Relaxed point defects in NiWO4 (P2/c)

Each is one defect in a periodic cell, named by the atoms that it adds and removes. Nearby atoms may have rearranged, and its site needn't be the most stable one. Unless it was free, the lattice is the bulk crystal's, which may come from another functional.

One O vacancy (Ni16O63W16), relaxed in r2SCAN+U:
95
Lattice="-9.2213 -5.6741 -0.0067 18.4426 0 0.0134 -0.0014 5.6741 9.8362" pbc="T T T"
O -0.991 -0.627 0.333
O 3.605 -0.621 0.33
O 8.231 -0.626 0.346
O 12.836 -0.619 0.335
O 8.043 -3.552 0.487
O -5.793 -3.538 0.465
O -1.183 -3.541 0.471
O 3.424 -3.538 0.467
W -4.607 -4.661 1.219
W 0.008 -4.663 1.22
W 4.613 -4.658 1.222
W 9.247 -4.664 1.226
Ni -2.309 -1.948 1.204
Ni 2.306 -1.945 1.23
Ni 6.925 -1.942 1.222
Ni 11.538 -1.941 1.231
O -3.418 -3.541 1.975
O 1.188 -3.533 1.988
O 5.805 -3.534 1.968
O 10.423 -3.545 2.002
O 5.619 -0.618 2.12
O 10.25 -0.614 2.133
O 14.862 -0.609 2.127
O 1.027 -0.603 2.159
O -0.972 0.61 2.819
O 3.599 0.612 2.792
O 8.22 0.604 2.795
O 12.833 0.618 2.795
O -1.211 -2.16 2.916
O -5.778 -2.12 2.907
O 3.42 -2.147 2.93
O 8.04 -2.133 2.918
W -4.59 -1.017 3.679
W -0.047 -1.04 3.68
W 4.609 -1.024 3.682
W 9.233 -1.031 3.686
Ni 6.914 1.916 3.69
Ni 11.531 1.948 3.694
Ni 16.14 1.939 3.671
Ni 2.328 1.96 3.673
O 10.418 -2.171 4.433
O -3.408 -2.146 4.437
O 5.796 -2.145 4.433
O 1.201 -2.071 4.46
O 5.63 0.598 4.579
O 10.244 0.611 4.586
O 14.848 0.612 4.582
O -5.612 -0.616 5.241
O -0.988 -0.582 5.245
O 3.591 -0.606 5.242
O 8.226 -0.618 5.252
O -1.178 2.148 5.296
O 3.434 2.129 5.367
O 8.046 2.141 5.39
O 12.648 2.142 5.397
Ni -6.906 -1.955 6.13
Ni 6.929 -1.958 6.124
Ni -2.3 -1.949 6.15
W 4.617 1.014 6.141
W 9.23 1.014 6.148
W 13.835 1.017 6.148
Ni 2.31 -1.932 6.157
W -0.055 1.057 6.198
O 1.242 2.116 6.869
O 5.809 2.132 6.897
O 10.42 2.132 6.903
O 15.038 2.128 6.895
O -3.594 -0.62 7.031
O 5.629 -0.626 7.03
O 10.242 -0.623 7.044
O 1.01 -0.62 7.051
O -5.612 0.609 7.701
O 3.614 0.605 7.704
O 8.222 0.599 7.715
O -1.042 0.559 7.752
O -1.172 3.51 7.833
O 3.433 3.526 7.844
O 8.042 3.501 7.855
O 12.652 3.527 7.856
Ni -2.294 1.921 8.599
Ni 2.315 1.927 8.593
Ni 6.924 1.927 8.609
Ni 11.539 1.936 8.609
W 0.006 4.637 8.593
W 4.617 4.646 8.603
W 9.231 4.63 8.603
W 13.846 4.648 8.604
O 1.198 3.523 9.353
O 5.808 3.527 9.355
O 10.422 3.515 9.373
O 15.032 3.523 9.356
O -3.598 0.606 9.494
O 1.02 0.604 9.5
O 5.629 0.605 9.493
O 10.25 0.602 9.509
